Trigonal Mg2In2S3Te2 from first principles

Mg2In2S3Te2 was derived from Mg2Al2S3Te2 (P-3m1; itself a constructed crystal) by replacing Al by In.

Method
VASP relaxed the cell in HSE06+D3, with PBE PAW potentials (Mg, S, In_d, Te_GW), a 450 eV cutoff, Gaussian smearing of 0.02 eV, 25% exact exchange screened at 0.2 1/Å, and energies, forces and stresses corrected to twice the k-points along each axis by r2SCAN's change. A copy was also relaxed with r2SCAN+D3(BJ) (VASP).

Computing times, on virtual CPUs of a shared Intel Xeon server
Method | k-points | One run
HSE06+D3 (VASP) | 4×4×1 | not given
r2SCAN+D3(BJ) (VASP) | 8×8×2 | not given
rSCAN (GPAW) | 8×8×2 | 7.2 min on 2 CPUs
HSE12 (VASP) | 4×4×1 | not given
One run is the wall time to compute the 9-atom cell from scratch, at fixed geometry with those k-points, plus any analysis of its bands, orbitals and charges, which differs between methods. Semilocal runs correct the energies, forces and stresses of HSE06+D3 (VASP) for a coarse k-mesh, and a single run's time leaves them out.

Spin-orbit coupling is left out of the properties listed below, though the crystal holds Te. The formation energy's elemental references include the S8 molecule. HSE06+D3 (VASP): In tests on layered crystals, this functional mostly had a layer's own lattice within 1%, but put the layers 2 to 3% too far apart. The HSE06+D3 k-mesh is coarse, which can put its gap about 0.05 eV off.

Structure
data_Mg2In2S3Te2
_symmetry_space_group_name_H-M 'P-3m1'
_symmetry_Int_Tables_number 164
_cell_length_a 4.047
_cell_length_b 4.047
_cell_length_c 16.572
_cell_angle_alpha 90
_cell_angle_beta 90
_cell_angle_gamma 120
loop_
_atom_site_label
_atom_site_fract_x
_atom_site_fract_y
_atom_site_fract_z
Mg1 0.3333 0.6667 0.0874
In1 0.6667 0.3333 0.3024
S1 0 0 0
S2 0.6667 0.3333 0.1592
Te1 0.3333 0.6667 0.3922

Stability
At 0 K, rev-vdW-DF2 in the program VASP finds no imaginary vibration at the zone centre.

Properties
Band gap (eV): HSE06+D3 gives 2.01, r2SCAN+D3(BJ) gives 1.51
Formation energy (eV/atom): r2SCAN+D3(BJ) gives −1.007
Volume per atom (Å³): HSE06+D3 gives 26.12, r2SCAN+D3(BJ) gives 26.00

In HSE06+D3 the gap is indirect; the valence edge is mainly Te p. Rev-vdW-DF2 in the program VASP disagrees on the band gap, giving 0.97 eV. BEEF-vdW in the program VASP disagrees on the volume per atom, giving 28.07 Å³.